Relaxed structures from a DFT study of a Si dangling bond (backed by three Si, a centre of the Pb family) near the interface of SiO2 on Si(110)

They can include metastable forms and reference structures, such as a clean host or a free molecule. Learned potentials proposed many of the starting structures, and made any amorphous part.

A reaction's end (ClH6O73Si152, net moment 1 μB), relaxed in r2SCAN under constraints:
232
Lattice="10.8886 0 0 0 11.5491 0 -0.1241 0.8352 31.0585" pbc="T T T"
Si 1.528 4.099 0.53
Si 1.507 0.316 0.604
Si 7.934 2.159 0.624
Si 7.973 6.084 0.639
Si 2.873 6.046 0.677
Si 1.443 7.9 0.671
Si 2.732 9.869 0.696
Si 6.637 0.21 0.83
Si 2.911 2.201 0.758
Si 6.683 4.135 0.843
Si 8.08 9.929 0.803
Si 6.701 8.037 0.859
Si 9.513 2.2 2.426
Si 0.038 4.116 2.429
Si 9.531 6.041 2.446
Si 0.023 0.298 2.486
Si 0.007 7.959 2.55
Si 9.554 9.909 2.613
Si 4.079 6.042 2.694
Si 4.002 9.884 2.685
Si 5.354 0.25 2.757
Si 4.06 2.208 2.775
Si 5.408 4.12 2.774
Si 5.391 7.995 2.772
Si 8.194 2.196 4.442
Si 8.198 6.043 4.449
Si 1.304 0.281 4.498
Si 1.298 4.127 4.465
Si 1.31 7.964 4.527
Si 8.191 9.899 4.546
Si 6.828 0.27 4.567
Si 2.646 2.206 4.602
Si 6.846 4.121 4.589
Si 2.664 6.043 4.553
Si 6.838 7.971 4.593
Si 2.647 9.898 4.572
Si -0.023 0.274 6.447
Si 9.51 2.196 6.41
Si 10.859 4.127 6.415
Si 9.507 6.051 6.417
Si 5.436 0.276 6.468
Si 4.069 2.202 6.471
Si 5.444 4.122 6.481
Si 4.069 6.042 6.453
Si -0.022 7.968 6.464
Si 5.434 7.97 6.485
Si 4.066 9.899 6.462
Si 9.518 9.896 6.479
Si 8.148 2.198 8.344
Si 1.346 4.123 8.342
Si 8.142 6.053 8.347
Si 1.354 0.274 8.371
Si 6.787 0.274 8.39
Si 2.712 2.201 8.378
Si 6.791 4.123 8.401
Si 2.716 6.045 8.379
Si 1.358 7.97 8.38
Si 6.78 7.973 8.412
Si 2.717 9.898 8.396
Si 8.143 9.896 8.387
Si 4.07 2.2 10.287
Si 9.512 2.195 10.27
Si -0.022 4.127 10.265
Si 5.433 4.123 10.32
Si 4.074 6.046 10.306
Si 9.511 6.055 10.265
Si -0.005 7.973 10.306
Si 5.429 7.975 10.343
Si 4.072 9.901 10.33
Si 9.519 9.893 10.296
Si -0.014 11.819 10.299
Si 5.431 11.824 10.311
Si 2.692 2.197 12.179
Si 8.15 2.194 12.199
Si 1.341 4.128 12.187
Si 6.796 4.128 12.239
Si 2.71 6.046 12.219
Si 8.156 6.056 12.192
Si 1.364 7.977 12.237
Si 8.168 9.895 12.221
Si 1.34 11.816 12.237
Si 6.796 11.81 12.228
Si 6.794 7.983 12.269
Si 2.715 9.904 12.261
Si 4.072 2.185 14.068
Si 9.528 2.191 14.106
Si -0.019 4.127 14.111
Si 4.087 6.064 14.133
Si 9.53 6.077 14.096
Si 9.528 9.878 14.142
Si 5.422 11.824 14.141
Si 5.423 4.113 14.159
Si 0.015 7.979 14.167
Si 5.42 7.987 14.203
Si 4.05 9.903 14.216
Si -0.011 11.814 14.179
Si 1.462 4.117 15.945
Si 2.749 2.161 15.975
Si 8.211 2.191 16.036
Si 2.719 6.075 16.035
Si 8.121 6.07 15.963
Si 8.086 9.868 15.999
Si 6.81 11.822 16.036
Si 6.826 4.122 16.051
Si 1.322 11.839 16.142
Si 1.303 7.976 16.159
Si 6.702 7.972 16.186
Si 2.682 9.899 16.174
Si 4.466 2.204 17.51
Si 0.152 4.195 17.827
Si 9.512 5.967 17.821
Si 9.633 2.315 17.942
Si 9.371 9.949 17.923
Si 5.508 4.183 17.996
Si 4.01 6 17.988
Si 10.693 7.991 18.028
Si 5.499 11.748 17.971
Si 10.807 11.777 18.069
Si 5.274 7.949 18.17
Si 3.966 9.985 18.179
O 8.59 2.771 19.142
O 8.585 5.527 19.121
O 1.021 4.282 19.306
O 8.481 10.082 19.316
O 6.404 11.729 19.346
O 6.367 4.145 19.409
O 3.072 5.937 19.351
H 1.796 3.03 19.455
O 3.081 10.316 19.544
O 0.656 11.383 19.489
Cl 2.668 1.998 19.63
O 6.079 7.662 19.601
Si 7.957 4.151 19.714
Si 1.889 5.336 20.254
Si 0.271 7.928 20.325
Si 7.411 10.847 20.252
Si 1.732 10.607 20.418
O 0.936 6.508 20.789
H 9.825 7.996 20.95
O 1.159 9.165 20.879
Si 6.092 8.184 21.127
O 6.638 9.707 21.103
O 8.308 4.142 21.266
O 8.084 11.88 21.299
O 2.446 4.497 21.503
O 4.608 8.214 21.794
O 1.936 11.455 21.773
O 6.969 7.207 22.1
O 4.919 3.994 22.364
O 3.102 2.096 22.538
Si 3.332 3.694 22.578
Si 8.726 4.614 22.732
Si 7.678 0.842 22.782
O 6.588 2.028 22.759
O 9.183 6.176 22.806
Si 2.056 0.956 22.999
O 9.96 3.732 23.259
Si 8.091 7.282 23.285
O 0.672 1.677 23.428
Si 6.067 3.425 23.374
Si 4.432 8.331 23.404
O 8.399 8.878 23.447
O 8.996 1.297 23.569
O 7.354 4.388 23.587
O 6.99 11.178 23.566
O 3.179 9.257 23.781
Si 10.187 2.295 23.975
O 4.135 6.853 24.018
O 5.804 8.934 24.034
O 2.929 4.124 24.096
Si 7.209 9.727 24.196
O 2.61 11.733 24.309
O 0.742 9.986 24.647
H 0.334 9.118 24.663
O 5.336 3.277 24.823
O 7.83 6.855 24.847
Si 2.337 10.21 24.787
Si 3.901 3.814 25.368
O 10.119 2.529 25.583
Si 3.633 6.696 25.556
O 2.028 6.961 25.651
O 7.576 9.938 25.755
O 10.305 7.155 25.905
O 9.08 4.884 26.128
O 4.032 5.238 26.139
Si 8.822 6.48 26.077
H 6.68 0.728 26.292
O 3.26 2.684 26.309
O 2.83 9.978 26.316
O 4.398 7.849 26.378
Si 9.46 3.437 26.748
Si 0.818 7.018 26.72
Si 6.757 10.904 26.786
O 5.283 10.306 26.962
Si 4.07 9.273 27.077
O 8.119 2.799 27.403
O 8.155 7.043 27.433
O 1.373 1.286 27.57
O 0.886 5.719 27.648
Si 2.648 2.26 27.731
O 1.012 8.269 27.708
O 10.468 3.568 28.012
O 7.47 10.864 28.237
O 9.861 12.015 28.339
O 2.172 3.601 28.514
O 9.681 9.413 28.495
O 3.742 1.463 28.623
Si 0.795 4.443 28.61
O 3.861 8.892 28.638
O 7.381 4.954 28.706
Si 0.538 12.107 28.744
O 5.921 2.841 28.845
Si 7.445 3.355 28.769
Si 7.427 6.552 28.783
O 5.919 7.145 28.862
Si 0.352 9.164 28.86
O 1.108 10.598 28.918
Si 8.928 10.796 28.88
Si 4.768 7.989 29.636
Si 4.806 2.047 29.69
O 8.298 2.907 30.086
O 8.306 6.982 30.088
O 0.671 1.321 30.17
O 0.56 4.872 30.152
O 0.463 8.503 30.328
O 3.773 6.985 30.431
O 5.537 0.886 30.544
O 8.858 10.88 30.487
H 3.548 10.704 30.611
O 4.01 3.029 30.698
O 5.52 8.993 30.651
H 5.601 5.03 30.769

A reaction's end (ClH6O73Si152, net moment 1 μB), relaxed in r2SCAN:
232
Lattice="10.8886 0 0 0 11.5491 0 -0.1241 0.8352 31.0585" pbc="T T T"
Si 1.525 4.101 0.529
Si 1.504 0.318 0.602
Si 7.93 2.162 0.623
Si 7.97 6.085 0.636
Si 2.871 6.05 0.672
Si 1.439 7.902 0.67
Si 2.729 9.871 0.694
Si 6.635 0.212 0.833
Si 2.907 2.203 0.761
Si 6.679 4.138 0.842
Si 8.077 9.931 0.802
Si 6.698 8.039 0.856
Si 9.511 2.204 2.424
Si 0.037 4.119 2.428
Si 9.528 6.044 2.444
Si 0.021 0.301 2.483
Si 0.004 7.961 2.55
Si 9.552 9.912 2.612
Si 4.075 6.045 2.691
Si 3.999 9.887 2.682
Si 5.349 0.253 2.758
Si 4.056 2.21 2.782
Si 5.404 4.123 2.773
Si 5.389 7.997 2.769
Si 8.191 2.199 4.438
Si 8.194 6.045 4.448
Si 1.302 0.285 4.495
Si 1.296 4.13 4.464
Si 1.307 7.967 4.526
Si 8.188 9.903 4.546
Si 6.824 0.274 4.567
Si 2.643 2.209 4.612
Si 6.841 4.124 4.586
Si 2.661 6.047 4.55
Si 6.836 7.974 4.59
Si 2.644 9.9 4.57
Si -0.026 0.278 6.441
Si 9.507 2.199 6.404
Si 10.856 4.129 6.41
Si 9.504 6.053 6.416
Si 5.432 0.28 6.468
Si 4.066 2.206 6.486
Si 5.44 4.126 6.478
Si 4.066 6.046 6.451
Si -0.027 7.972 6.463
Si 5.433 7.973 6.481
Si 4.064 9.902 6.458
Si 9.514 9.901 6.479
Si 8.145 2.201 8.338
Si 1.345 4.127 8.336
Si 8.14 6.054 8.346
Si 1.352 0.277 8.362
Si 6.783 0.277 8.39
Si 2.709 2.204 8.401
Si 6.787 4.125 8.397
Si 2.712 6.049 8.376
Si 1.352 7.974 8.378
Si 6.78 7.976 8.408
Si 2.713 9.9 8.391
Si 8.141 9.9 8.39
Si 5.425 0.277 10.31
Si 4.064 2.201 10.326
Si 9.511 2.198 10.26
Si -0.021 4.13 10.256
Si 5.427 4.125 10.316
Si 4.072 6.051 10.301
Si 9.509 6.056 10.264
Si -0.009 7.976 10.306
Si 5.427 7.978 10.334
Si 4.068 9.9 10.323
Si 9.515 9.899 10.303
Si -0.013 11.824 10.286
Si 2.688 2.201 12.24
Si 8.149 2.196 12.186
Si 1.343 4.137 12.177
Si 6.792 4.125 12.229
Si 2.717 6.052 12.219
Si 8.148 6.059 12.189
Si 1.359 7.977 12.236
Si 8.16 9.898 12.229
Si 1.345 11.814 12.216
Si 6.786 11.82 12.224
Si 6.791 7.987 12.259
Si 2.716 9.901 12.254
Si 4.065 2.197 14.147
Si 9.541 2.189 14.077
Si -0.028 4.137 14.078
Si 4.098 6.076 14.131
Si 9.515 6.078 14.096
Si -0.014 11.802 14.134
Si 5.417 11.827 14.144
Si 5.421 4.118 14.15
Si 0.014 7.973 14.17
Si 5.434 7.998 14.199
Si 4.05 9.903 14.21
Si 9.521 9.872 14.152
Si 1.436 4.159 15.908
Si 8.241 2.193 16.011
Si 6.849 4.11 16.015
Si 2.736 6.073 16.032
Si 8.114 6.072 15.974
Si 8.119 9.873 16.044
Si 6.849 11.822 16
Si 1.306 11.798 16.083
Si 2.686 2.166 16.203
Si 1.316 7.967 16.151
Si 6.713 7.981 16.188
Si 2.689 9.887 16.164
H 1.939 2.329 17.604
Si 0.186 4.214 17.836
Si 9.524 5.958 17.812
Si 4.345 2.146 17.907
Si 9.664 2.337 17.912
Si 5.555 11.719 17.935
Si 5.543 4.139 17.96
Si 4.043 5.952 17.98
Si 10.714 7.973 18.011
Si 9.431 9.953 17.973
Si -0.046 11.812 18.034
Si 5.283 7.92 18.162
Si 4.002 9.967 18.157
O 8.626 2.781 19.121
O 8.614 5.542 19.133
O 0.988 4.375 19.284
O 6.497 11.656 19.281
O 6.407 4.156 19.372
O 3.165 5.847 19.365
O 8.576 10.041 19.389
O 0.857 11.594 19.394
O 3.144 10.288 19.537
O 6.083 7.653 19.597
Si 7.99 4.156 19.705
Cl 3.452 2.088 19.777
Si 1.914 5.313 20.234
Si 0.32 7.944 20.3
Si 7.458 10.814 20.264
Si 1.79 10.686 20.36
O 1.093 6.595 20.777
O 1.088 9.29 20.778
H 9.882 7.944 20.942
Si 6.095 8.169 21.125
O 6.653 9.688 21.103
O 8.313 4.127 21.262
O 8.076 11.879 21.31
O 2.408 4.504 21.533
O 1.982 11.502 21.735
O 4.61 8.205 21.79
O 6.967 7.192 22.099
O 4.902 4.014 22.38
O 3.075 2.127 22.574
Si 3.311 3.725 22.597
Si 8.724 4.604 22.729
Si 7.653 0.843 22.788
O 6.56 2.026 22.757
O 9.183 6.166 22.803
Si 2.047 0.963 22.997
O 9.956 3.724 23.265
Si 8.092 7.273 23.282
O 0.642 1.642 23.425
Si 6.053 3.428 23.374
Si 4.428 8.321 23.399
O 8.392 8.872 23.444
O 8.961 1.304 23.588
O 7.35 4.381 23.579
O 6.971 11.171 23.565
O 3.173 9.247 23.77
Si 10.172 2.285 23.979
O 4.135 6.847 24.022
O 5.798 8.925 24.032
O 2.924 4.15 24.123
Si 7.201 9.72 24.192
O 2.598 11.722 24.298
H 0.331 9.1 24.646
O 0.736 9.97 24.639
O 5.334 3.282 24.832
O 7.833 6.848 24.846
Si 2.329 10.2 24.776
Si 3.905 3.823 25.382
O 10.118 2.521 25.588
Si 3.639 6.695 25.563
O 2.034 6.958 25.662
O 7.568 9.933 25.752
O 10.308 7.151 25.906
O 9.082 4.88 26.131
Si 8.825 6.476 26.076
O 4.046 5.244 26.159
H 6.687 0.73 26.285
O 3.264 2.689 26.321
O 2.825 9.973 26.306
O 4.404 7.855 26.377
Si 0.819 7.016 26.723
Si 9.459 3.432 26.75
Si 6.755 10.905 26.779
O 5.275 10.319 26.957
Si 4.069 9.279 27.07
O 8.115 2.798 27.405
O 8.156 7.041 27.431
O 1.372 1.287 27.572
Si 2.646 2.262 27.738
O 0.881 5.718 27.654
O 1.01 8.267 27.713
O 10.465 3.564 28.017
O 7.466 10.863 28.232
O 9.858 12.015 28.337
O 2.167 3.599 28.525
O 9.676 9.413 28.495
O 3.735 1.462 28.634
Si 0.789 4.441 28.614
O 3.861 8.899 28.633
O 7.374 4.955 28.708
Si 0.534 12.107 28.743
O 5.917 2.84 28.849
Si 7.44 3.356 28.769
Si 7.424 6.553 28.78
O 5.918 7.149 28.861
Si 0.347 9.165 28.86
O 1.104 10.598 28.919
Si 8.923 10.797 28.876
Si 4.766 7.994 29.631
Si 4.804 2.047 29.695
O 8.294 2.909 30.087
O 8.304 6.982 30.087
O 0.665 1.321 30.17
O 0.552 4.871 30.156
O 0.455 8.506 30.33
O 3.77 6.991 30.427
O 5.535 0.885 30.548
O 8.852 10.883 30.484
O 5.517 8.996 30.649
H 3.545 10.705 30.61
O 4.012 3.029 30.708
H 5.596 5.033 30.769

A reaction's end (ClH6O73Si152, net moment 1 μB), relaxed in r2SCAN:
232
Lattice="10.8886 0 0 0 11.5491 0 -0.1241 0.8352 31.0585" pbc="T T T"
Si 1.524 4.1 0.53
Si 1.504 0.317 0.602
Si 7.932 2.161 0.622
Si 7.971 6.083 0.637
Si 2.87 6.049 0.673
Si 1.439 7.901 0.672
Si 2.73 9.87 0.695
Si 6.638 0.211 0.835
Si 2.908 2.203 0.757
Si 6.68 4.136 0.842
Si 8.079 9.929 0.804
Si 6.7 8.037 0.859
Si 9.513 2.201 2.423
Si 0.037 4.117 2.43
Si 9.53 6.042 2.444
Si 0.022 0.299 2.484
Si 0.006 7.959 2.552
Si 9.554 9.909 2.612
Si 4.076 6.043 2.69
Si 4.001 9.884 2.682
Si 5.351 0.251 2.758
Si 4.057 2.208 2.775
Si 5.405 4.12 2.772
Si 5.39 7.994 2.77
Si 8.193 2.196 4.439
Si 8.196 6.042 4.447
Si 1.303 0.281 4.496
Si 1.297 4.127 4.466
Si 1.31 7.964 4.527
Si 8.19 9.899 4.544
Si 6.827 0.271 4.566
Si 2.644 2.206 4.602
Si 6.844 4.121 4.585
Si 2.664 6.043 4.551
Si 6.837 7.971 4.591
Si 2.646 9.898 4.57
Si -0.025 0.274 6.443
Si 9.51 2.195 6.406
Si 10.858 4.126 6.414
Si 9.506 6.051 6.414
Si 5.435 0.276 6.467
Si 4.068 2.202 6.469
Si 5.443 4.122 6.477
Si 4.068 6.041 6.452
Si -0.023 7.968 6.463
Si 5.433 7.969 6.483
Si 4.066 9.898 6.459
Si 9.516 9.896 6.476
Si 8.148 2.197 8.341
Si 1.346 4.123 8.342
Si 8.143 6.052 8.343
Si 1.353 0.273 8.365
Si 6.788 0.273 8.388
Si 2.711 2.2 8.376
Si 6.791 4.122 8.396
Si 2.715 6.044 8.377
Si 1.357 7.969 8.378
Si 6.78 7.972 8.41
Si 2.716 9.897 8.393
Si 8.143 9.894 8.385
Si 4.07 2.198 10.284
Si 9.512 2.195 10.266
Si -0.021 4.126 10.266
Si 5.433 4.121 10.314
Si 4.074 6.044 10.304
Si 9.511 6.053 10.261
Si -0.004 7.971 10.304
Si 5.428 7.973 10.339
Si 4.073 9.899 10.325
Si 9.518 9.891 10.294
Si -0.015 11.818 10.292
Si 5.431 11.823 10.308
Si 2.695 2.195 12.176
Si 8.149 2.193 12.193
Si 1.343 4.127 12.19
Si 6.794 4.126 12.233
Si 2.714 6.045 12.22
Si 8.154 6.054 12.186
Si 1.367 7.974 12.233
Si 8.166 9.891 12.218
Si 1.343 11.815 12.224
Si 6.794 11.807 12.225
Si 6.792 7.98 12.266
Si 2.717 9.902 12.255
Si 4.071 2.182 14.071
Si 9.533 2.189 14.094
Si -0.018 4.126 14.114
Si 4.086 6.064 14.139
Si 9.53 6.075 14.088
Si 9.531 9.87 14.133
Si 5.425 11.82 14.143
Si 5.421 4.112 14.154
Si 0.019 7.973 14.161
Si 5.421 7.987 14.203
Si 4.049 9.901 14.212
Si -0.013 11.809 14.158
Si 2.728 2.16 15.966
Si 8.223 2.194 16.026
Si 1.447 4.117 15.961
Si 6.841 4.123 16.03
Si 2.716 6.067 16.044
Si 8.121 6.076 15.952
Si 8.108 9.865 16.002
Si 6.834 11.817 16.025
Si 1.313 11.831 16.119
Si 1.297 7.968 16.159
Si 6.705 7.975 16.185
Si 2.673 9.892 16.166
Si 4.497 2.18 17.437
Si 9.505 5.951 17.808
Si 9.639 2.326 17.933
Si 0.167 4.198 17.871
Si 9.387 9.955 17.937
Si 5.508 11.725 17.942
Si 5.521 4.164 17.965
Si 4.013 5.969 17.996
Si 10.684 7.978 18.029
Si 10.813 11.799 18.052
Si 5.269 7.929 18.166
Si 3.97 9.97 18.161
O 8.587 2.754 19.138
O 8.557 5.513 19.099
O 0.969 4.345 19.326
O 8.468 10.107 19.311
O 6.355 4.105 19.397
O 3.122 5.858 19.379
O 6.358 11.727 19.36
O 3.108 10.324 19.541
O 0.749 11.515 19.451
O 6.072 7.661 19.602
Cl 2.911 2.131 19.708
Si 7.947 4.135 19.702
Si 1.883 5.316 20.258
Si 0.291 7.94 20.317
Si 7.391 10.853 20.25
H 3.857 1.631 20.424
Si 1.75 10.655 20.388
O 1.028 6.571 20.799
O 1.109 9.244 20.837
H 9.847 7.977 20.951
Si 6.082 8.183 21.127
O 6.631 9.706 21.103
O 8.289 4.139 21.257
O 8.054 11.894 21.297
O 2.401 4.521 21.563
O 1.982 11.501 21.746
O 4.598 8.215 21.796
O 6.956 7.208 22.103
O 4.891 4.012 22.386
O 3.094 2.122 22.576
Si 3.3 3.733 22.622
Si 8.714 4.616 22.719
Si 7.651 0.852 22.78
O 6.549 2.031 22.756
O 9.172 6.177 22.795
Si 2.044 0.967 23.007
O 9.95 3.737 23.251
Si 8.085 7.285 23.281
O 0.648 1.669 23.417
Si 6.05 3.435 23.381
Si 4.423 8.329 23.405
O 8.388 8.883 23.444
O 8.966 1.315 23.566
O 7.345 4.387 23.58
O 6.972 11.183 23.565
O 3.17 9.256 23.781
Si 10.168 2.301 23.969
O 4.132 6.852 24.026
O 5.794 8.937 24.034
O 2.915 4.14 24.147
Si 7.198 9.73 24.193
O 2.59 11.73 24.309
O 0.731 9.979 24.644
H 0.322 9.111 24.673
O 5.334 3.289 24.838
O 7.831 6.856 24.844
Si 2.324 10.205 24.788
Si 3.907 3.825 25.402
O 10.111 2.53 25.577
Si 3.637 6.702 25.568
O 2.032 6.961 25.663
O 7.567 9.943 25.752
O 10.306 7.153 25.906
O 9.077 4.884 26.126
Si 8.821 6.48 26.076
O 4.047 5.251 26.166
H 6.686 0.738 26.291
O 3.275 2.687 26.337
O 2.819 9.98 26.317
O 4.402 7.864 26.377
Si 9.455 3.437 26.747
Si 0.817 7.015 26.726
Si 6.752 10.912 26.783
O 5.271 10.327 26.954
Si 4.066 9.286 27.077
O 8.112 2.799 27.4
O 8.152 7.043 27.431
O 1.369 1.286 27.571
Si 2.644 2.257 27.749
O 0.882 5.714 27.65
O 1.007 8.265 27.715
O 10.463 3.564 28.011
O 7.463 10.864 28.234
O 9.855 12.014 28.335
O 2.163 3.597 28.529
O 9.674 9.412 28.493
O 3.73 1.454 28.643
Si 0.786 4.44 28.616
O 3.862 8.903 28.637
O 7.367 4.953 28.698
Si 0.531 12.106 28.744
O 5.914 2.835 28.84
Si 7.436 3.354 28.765
Si 7.421 6.552 28.78
O 5.915 7.15 28.858
Si 0.344 9.164 28.863
O 1.101 10.597 28.917
Si 8.921 10.796 28.878
Si 4.766 7.994 29.634
Si 4.805 2.044 29.697
O 8.29 2.91 30.082
O 8.302 6.977 30.085
O 0.663 1.319 30.169
O 0.547 4.872 30.156
O 0.452 8.506 30.332
O 3.768 6.991 30.426
O 5.539 0.884 30.548
O 8.853 10.882 30.485
O 5.52 8.995 30.65
H 3.544 10.703 30.608
O 4.014 3.032 30.704
H 5.6 5.033 30.766

A reaction's end (ClH6O73Si152, net moment 1 μB), relaxed in r2SCAN:
232
Lattice="10.8886 0 0 0 11.5491 0 -0.1241 0.8352 31.0585" pbc="T T T"
Si 1.524 4.097 0.527
Si 1.506 0.317 0.604
Si 7.931 2.16 0.623
Si 7.966 6.085 0.639
Si 2.869 6.046 0.672
Si 1.44 7.9 0.666
Si 2.73 9.869 0.696
Si 6.633 0.211 0.829
Si 2.909 2.201 0.762
Si 6.678 4.136 0.843
Si 8.075 9.929 0.8
Si 6.694 8.038 0.856
Si 9.51 2.201 2.427
Si 0.035 4.117 2.429
Si 9.527 6.042 2.447
Si 0.02 0.299 2.486
Si 0.002 7.959 2.547
Si 9.549 9.909 2.613
Si 4.074 6.042 2.692
Si 3.998 9.885 2.686
Si 5.35 0.251 2.757
Si 4.056 2.208 2.782
Si 5.405 4.121 2.776
Si 5.387 7.995 2.772
Si 8.191 2.196 4.443
Si 1.3 0.282 4.5
Si 1.294 4.128 4.469
Si 8.195 6.043 4.452
Si 1.305 7.965 4.526
Si 8.188 9.9 4.549
Si 6.824 0.271 4.567
Si 2.642 2.207 4.611
Si 6.842 4.122 4.59
Si 2.66 6.045 4.552
Si 6.835 7.971 4.594
Si 2.642 9.898 4.573
Si 9.506 2.197 6.412
Si 10.856 4.127 6.422
Si 9.503 6.051 6.423
Si 5.431 0.277 6.469
Si 10.861 0.275 6.45
Si 4.064 2.204 6.483
Si 5.439 4.123 6.481
Si 4.065 6.043 6.453
Si -0.027 7.969 6.465
Si 5.432 7.971 6.486
Si 4.063 9.899 6.462
Si 9.512 9.898 6.484
Si 8.142 2.2 8.345
Si 1.351 0.274 8.374
Si 6.781 0.275 8.392
Si 2.707 2.202 8.396
Si 1.344 4.125 8.352
Si 6.783 4.124 8.402
Si 2.713 6.047 8.38
Si 8.138 6.053 8.354
Si 1.354 7.971 8.381
Si 6.776 7.974 8.417
Si 2.715 9.898 8.397
Si 8.139 9.898 8.396
Si 4.061 2.2 10.317
Si 9.511 2.198 10.267
Si -0.022 4.128 10.279
Si 5.425 4.124 10.323
Si 4.066 6.05 10.31
Si 9.509 6.056 10.273
Si -0.008 7.973 10.308
Si 5.428 7.976 10.349
Si 4.065 9.898 10.334
Si 9.517 9.894 10.306
Si -0.017 11.822 10.301
Si 5.423 11.824 10.312
Si 2.681 2.199 12.22
Si 8.154 2.196 12.195
Si 1.331 4.133 12.215
Si 6.8 4.128 12.23
Si 2.699 6.052 12.222
Si 8.159 6.054 12.205
Si 1.341 7.978 12.25
Si 8.171 9.897 12.236
Si 1.33 11.817 12.244
Si 6.803 11.811 12.214
Si 6.796 7.984 12.277
Si 2.7 9.903 12.26
Si 4.086 2.185 14.097
Si 9.53 2.194 14.103
Si 5.421 4.119 14.139
Si 4.084 6.067 14.126
Si 9.512 6.061 14.129
Si 5.426 11.819 14.117
Si -0.006 4.119 14.157
Si -0.016 7.978 14.185
Si 5.408 7.996 14.199
Si 4.037 9.91 14.21
Si 9.506 9.892 14.181
Si -0.009 11.82 14.191
Si 8.21 2.204 16.027
Si 1.493 4.087 15.999
Si 6.8 4.11 16.037
Si 2.71 6.07 16.016
Si 8.07 6.079 15.985
Si 6.798 11.846 16.013
Si 2.835 2.155 16.053
Si 1.306 7.971 16.144
Si 8.069 9.881 16.06
Si 1.342 11.869 16.147
Si 6.667 7.988 16.194
Si 2.664 9.9 16.159
Si 9.518 5.979 17.787
Si 9.611 2.348 17.939
Si 0.153 4.21 17.868
Si 5.491 11.68 17.948
Si 5.482 4.204 17.989
Si 3.977 5.995 17.973
Si 10.733 7.972 18.021
Si 9.426 9.935 17.951
Si 4.287 2.177 18.082
Si 10.798 11.821 18.057
Si 5.246 7.934 18.178
Si 3.928 9.955 18.168
O 8.537 2.816 19.109
O 8.663 5.576 19.147
O 6.507 11.537 19.226
H 5.246 2.025 19.308
Cl 2.616 2.151 19.339
O 3.04 5.884 19.317
O 6.392 4.31 19.367
O 0.814 4.466 19.367
O 8.626 10.01 19.403
O 3.038 10.292 19.522
O 0.674 11.497 19.476
O 6.07 7.658 19.597
Si 7.97 4.219 19.703
Si 1.847 5.343 20.257
Si 0.28 7.932 20.343
Si 7.483 10.772 20.25
Si 1.704 10.655 20.395
O 1.065 6.612 20.876
H 9.816 7.928 20.927
O 1.051 9.257 20.865
Si 6.1 8.158 21.131
O 6.695 9.661 21.121
O 8.292 4.159 21.259
O 8.069 11.882 21.268
O 2.441 4.501 21.491
O 1.95 11.493 21.743
O 4.613 8.222 21.786
O 6.957 7.173 22.11
O 4.93 4.004 22.352
O 3.113 2.107 22.465
Si 3.337 3.705 22.547
O 6.596 2.028 22.745
Si 8.728 4.614 22.726
Si 7.685 0.841 22.758
O 9.188 6.174 22.815
Si 2.076 0.981 22.973
O 9.965 3.729 23.241
Si 8.086 7.27 23.289
O 0.696 1.693 23.432
Si 6.072 3.424 23.362
Si 4.429 8.338 23.394
O 8.394 8.866 23.44
O 9.017 1.289 23.528
O 7.004 11.178 23.549
O 7.363 4.38 23.589
O 3.175 9.264 23.766
Si 10.195 2.294 23.958
O 4.128 6.86 24.007
O 5.799 8.942 24.029
O 2.933 4.102 24.076
Si 7.21 9.726 24.183
O 2.649 11.755 24.277
H 0.346 9.167 24.611
O 0.755 10.034 24.637
O 5.339 3.269 24.81
Si 2.353 10.239 24.767
O 7.82 6.851 24.852
Si 3.904 3.807 25.349
Si 3.626 6.694 25.543
O 10.103 2.524 25.567
O 2.021 6.952 25.643
O 7.58 9.941 25.742
O 10.298 7.157 25.905
O 9.078 4.884 26.127
O 4.031 5.234 26.117
Si 8.818 6.479 26.078
H 6.676 0.727 26.283
O 3.266 2.683 26.303
O 2.845 9.999 26.298
O 4.386 7.847 26.371
Si 9.459 3.434 26.739
Si 0.814 7.023 26.713
Si 6.762 10.902 26.776
O 5.294 10.295 26.961
Si 4.07 9.275 27.066
O 8.12 2.799 27.404
O 8.153 7.043 27.435
O 1.375 1.293 27.567
Si 2.651 2.267 27.724
O 0.876 5.734 27.658
O 1.017 8.282 27.692
O 10.475 3.565 27.997
O 7.477 10.868 28.227
O 9.865 12.02 28.341
O 2.175 3.611 28.503
O 9.686 9.417 28.492
O 3.741 1.47 28.622
Si 0.793 4.445 28.603
O 3.857 8.895 28.629
O 7.38 4.955 28.71
Si 0.542 12.112 28.742
Si 7.446 3.356 28.769
Si 7.423 6.554 28.783
O 5.923 2.843 28.85
O 5.915 7.146 28.861
Si 0.358 9.169 28.851
O 1.113 10.603 28.916
Si 8.931 10.799 28.876
Si 4.762 7.992 29.629
Si 4.804 2.05 29.69
O 8.299 2.909 30.087
O 0.556 4.861 30.15
O 8.301 6.985 30.09
O 0.674 1.325 30.169
O 0.47 8.502 30.317
O 3.767 6.989 30.426
O 5.533 0.886 30.544
O 8.854 10.88 30.485
O 5.514 8.994 30.648
H 3.546 10.705 30.612
O 4.008 3.029 30.703
H 5.594 5.031 30.771
